Relaxed surfaces of CaNbO4 (P-1)

Miller indices refer to the conventional cell with roughly a = 5.4 Å, b = 5.5 Å, c = 6.5 Å, alpha = 71.1°, beta = 78.8°, gamma = 83.5°. A slab's termination, or an adsorbate's site, needn't be the most stable one. Unless it was free, the lattice is the bulk crystal's, which may come from another functional.

A (110) slab (6 Ca, 6 Nb and 24 O atoms), relaxed in r2SCAN:
36
Lattice="6.4076 0 0 -0.7051 7.0849 0 0 0 24.8766" pbc="T T F"
O 1.337 2.956 7.511
O 1.151 6.178 7.896
O 5.232 5.569 8.188
Ca 0.229 0.933 8.323
O 4.325 0.737 8.444
Nb 0.43 4.239 8.448
O 3.918 5.144 8.594
Nb 2.551 6.529 9.14
Ca 3.385 2.867 9.171
O 5.667 3.058 9.206
O 1.687 4.551 9.818
O 1.982 0.917 9.882
O 2.969 6.545 11.121
O 3.195 2.776 11.528
Nb 2.335 0.814 11.867
Ca 1.429 4.434 12.092
O 0.84 2.14 12.303
O 5.551 4.288 12.423
O 0.516 6.601 12.454
O 5.933 1.665 12.574
Ca 4.639 6.455 12.785
Nb 4.437 2.99 13.01
O 3.577 1.029 13.348
O 3.098 4.344 13.755
O 4.791 2.887 14.995
O 4.38 6.338 15.058
O 1.105 0.747 15.67
Ca 3.388 0.938 15.705
Nb 3.516 4.361 15.736
O 2.15 5.746 16.283
O 2.447 3.068 16.433
Nb 5.638 6.651 16.429
Ca 0.136 2.871 16.554
O 0.836 5.321 16.689
O 4.916 4.712 16.981
O 5.436 0.848 17.365

A (001) slab (4 Ca, 4 Nb and 16 O atoms), relaxed in r2SCAN:
24
Lattice="5.2897 0 0 0.6178 5.3727 0 0 0 25.5617" pbc="T T F"
O 3.685 1 7.503
O 1.817 3.205 7.668
Ca 5.56 4.664 8.472
Nb 2.772 2.011 8.658
O 1.247 0.835 9.322
O 4.073 3.199 9.522
O 3.877 0.752 10.211
O 1.308 3.363 10.306
Nb 5.426 1.843 10.591
Ca 2.93 4.763 11.175
O 0.812 1.027 12.062
O 4.529 3.117 12.153
O 4.658 2.795 13.409
O 3.086 4.885 13.5
Ca 0.967 1.149 14.387
Nb 3.761 4.069 14.97
O 2.589 2.549 15.255
O 5.31 5.16 15.35
O 5.114 2.713 16.039
O 2.65 5.077 16.239
Nb 1.125 3.901 16.904
Ca 3.627 1.248 17.089
O 2.08 2.707 17.893
O 5.502 4.912 18.059

A (011) slab (12 Ca, 12 Nb and 48 O atoms), relaxed in r2SCAN with the first 26 atoms held:
72
Lattice="6.8938 0 0 1.0456 10.5276 0 0 0 29.0163" pbc="T T F"
O 1.343 1.435 12.175
O 1.866 6.699 12.175
O 6.951 1.195 12.743
O 7.473 6.458 12.743
Ca 3.097 2.738 13.205
Ca 3.62 8.002 13.205
O 5.507 3.66 13.545
O 6.029 8.923 13.545
O 4.627 1.074 13.832
O 5.15 6.338 13.832
Nb 6.423 2.133 14.476
Nb 6.946 7.397 14.476
O 1.265 2.608 14.629
O 1.788 7.871 14.629
O 3.248 4.408 14.954
O 3.771 9.672 14.954
Nb 4.984 4.882 15.107
Nb 5.507 10.146 15.107
O 6.257 0.677 15.752
O 6.779 5.941 15.752
O 5.9 3.356 16.039
O 6.423 8.62 16.039
Ca 1.416 4.277 16.379
Ca 1.939 9.541 16.379
O 3.934 0.557 16.841
O 4.456 5.821 16.841
O 5.966 8.153 7.296
O 4.778 8 7.705
O 4.909 2.382 8.226
Ca 0.983 8.88 8.819
Ca 6.941 3.31 8.899
O 3.164 4.598 8.898
O 3.272 9.805 8.93
O 1.912 2.122 9.201
O 2.515 7.317 9.272
Nb 3.926 2.932 9.627
Nb 4.198 8.311 9.94
O 6.004 8.666 10.019
O 0.61 5.242 10.094
O 0.028 0.176 10.22
Nb 1.832 0.596 10.312
Nb 2.39 5.61 10.336
O 5.49 3.413 10.51
O 3.611 1.429 10.943
O 4.166 6.758 11.069
O 3.726 9.469 11.402
O 3.071 4.224 11.453
Ca 5.728 5.208 11.749
Ca 6.212 10.457 11.694
O 2.624 0.45 17.39
O 3.237 5.475 17.516
Ca 5.727 1.759 17.768
Ca 6.192 7.071 17.805
O 2.084 8.115 18.114
O 1.028 2.888 18.315
O 0.898 5.584 18.576
O 0.399 0.367 18.655
O 6.534 8.84 19.089
Nb 2.158 1.289 19.217
O 3.947 1.921 19.187
Nb 2.694 6.719 19.186
O 4.48 7.037 19.46
Nb 0.928 4.112 19.824
Nb 1.171 9.404 19.974
O 3.236 10.303 20.335
O 2.51 5.079 20.476
O 6.183 4.082 20.595
Ca 5.009 8.965 20.642
O 1.867 2.564 20.697
O 2.023 7.796 20.678
Ca 4.041 3.488 20.779
O 7.043 9.958 21.349

A (011) slab (12 Ca, 12 Nb and 48 O atoms), relaxed in r2SCAN with the first 26 atoms held:
72
Lattice="6.8938 0 0 1.0456 10.5276 0 0 0 29.0163" pbc="T T F"
O 1.343 1.435 12.175
O 1.866 6.699 12.175
O 6.951 1.195 12.743
O 7.473 6.458 12.743
Ca 3.097 2.738 13.205
Ca 3.62 8.002 13.205
O 5.507 3.66 13.545
O 6.029 8.923 13.545
O 4.627 1.074 13.832
O 5.15 6.338 13.832
Nb 6.423 2.133 14.476
Nb 6.946 7.397 14.476
O 1.265 2.608 14.629
O 1.788 7.871 14.629
O 3.248 4.408 14.954
O 3.771 9.672 14.954
Nb 4.984 4.882 15.107
Nb 5.507 10.146 15.107
O 6.257 0.677 15.752
O 6.779 5.941 15.752
O 5.9 3.356 16.039
O 6.423 8.62 16.039
Ca 1.416 4.277 16.379
Ca 1.939 9.541 16.379
O 3.934 0.557 16.841
O 4.456 5.821 16.841
O 6.053 7.912 7.355
O 4.879 7.682 7.776
O 4.903 2.381 8.225
Ca 0.979 8.882 8.814
Ca 6.937 3.309 8.896
O 3.157 4.596 8.898
O 3.278 9.799 8.923
O 1.909 2.12 9.201
O 2.496 7.321 9.288
Nb 3.922 2.93 9.627
Nb 4.193 8.31 9.936
O 5.991 8.708 10.007
O 0.607 5.233 10.101
O 0.029 0.177 10.217
Nb 1.833 0.588 10.304
Nb 2.385 5.61 10.333
O 5.488 3.407 10.51
O 3.606 1.427 10.943
O 4.173 6.76 11.064
O 3.713 9.463 11.404
O 3.077 4.23 11.457
Ca 5.724 5.203 11.747
Ca 6.212 10.461 11.688
O 2.624 0.451 17.391
O 3.238 5.476 17.516
Ca 5.727 1.759 17.767
Ca 6.194 7.072 17.805
O 2.083 8.115 18.115
O 1.029 2.888 18.315
O 0.899 5.584 18.576
O 0.399 0.368 18.656
O 6.534 8.84 19.09
Nb 2.158 1.289 19.216
O 3.947 1.92 19.187
Nb 2.694 6.72 19.188
O 4.48 7.039 19.459
Nb 0.928 4.111 19.824
Nb 1.171 9.405 19.975
O 3.235 10.304 20.336
O 2.512 5.079 20.475
O 6.184 4.081 20.595
Ca 5.009 8.966 20.642
O 1.868 2.565 20.697
O 2.024 7.797 20.679
Ca 4.042 3.486 20.779
O 7.043 9.959 21.351

A (221) slab (12 Ca, 12 Nb and 48 O atoms), relaxed in r2SCAN:
72
Lattice="7.1199 0 0 -2.3797 11.9269 0 0 0 25.6525" pbc="T T F"
O 4.928 9.386 7.28
O 2.552 7.907 7.545
O 2.224 9.311 7.528
O -0.284 5.551 7.586
O 2.237 11.782 7.589
Ca 0.03 10.237 7.812
Ca 4.918 7.162 7.882
Nb 3.693 10.68 7.924
O 0.533 0.013 8.023
O 2.912 5.542 7.98
Nb 1.069 6.604 8.219
O -0.005 8.065 8.504
O 4.34 3.326 9.391
Ca 4.277 1.001 9.702
Nb 3.189 4.698 9.658
O 1.689 3.289 9.792
Ca -0.565 4.154 9.75
O 3.751 10.891 9.803
Nb 0.601 0.48 9.908
O 2.038 1.905 9.89
O 1.277 5.841 9.928
O 4.742 6.007 9.941
O 0.096 11.292 9.87
O 6.503 1.802 10.088
O 1.364 9.171 11.509
O 3.169 5.017 11.664
O -1.278 9.127 11.744
Nb 0.206 10.541 11.696
O -1.657 11.659 11.707
O -0.622 5.17 11.899
Nb 4.683 6.338 11.946
O -0.951 7.746 11.881
Ca 3.603 9.988 11.909
Ca 1.28 6.899 11.961
O 1.708 11.886 11.972
O 3.529 7.711 12.198
O 0.678 3.101 13.454
Ca 0.603 0.824 13.744
Ca 2.927 3.913 13.692
Nb -0.477 4.474 13.706
O 0.119 10.853 13.68
O 5.158 3.066 13.771
O 4.829 5.642 13.754
O 5.485 1.685 13.908
O 3.484 11.08 13.945
Nb 4 0.271 13.957
O 1.037 5.795 13.988
O 2.843 1.641 14.143
O 4.824 9.01 15.564
O -0.535 4.805 15.712
O 2.929 4.971 15.724
Nb 3.605 10.332 15.745
O 2.169 8.907 15.762
O 1.731 11.447 15.782
O -1.924 11.848 15.849
Ca 4.771 6.658 15.902
O 2.518 7.523 15.86
Nb 1.017 6.114 15.995
Ca -0.07 9.811 15.951
O -0.133 7.486 16.262
O 4.211 2.747 17.148
Nb 3.138 4.208 17.434
O 3.673 10.799 17.629
Nb 0.513 0.132 17.728
O 1.294 5.27 17.673
Ca 4.176 0.575 17.841
Ca -0.711 3.65 17.77
O 1.983 1.501 18.125
O 1.655 2.905 18.107
O 4.491 5.261 18.066
O -0.41 10.957 18.064
O 6.399 1.426 18.373
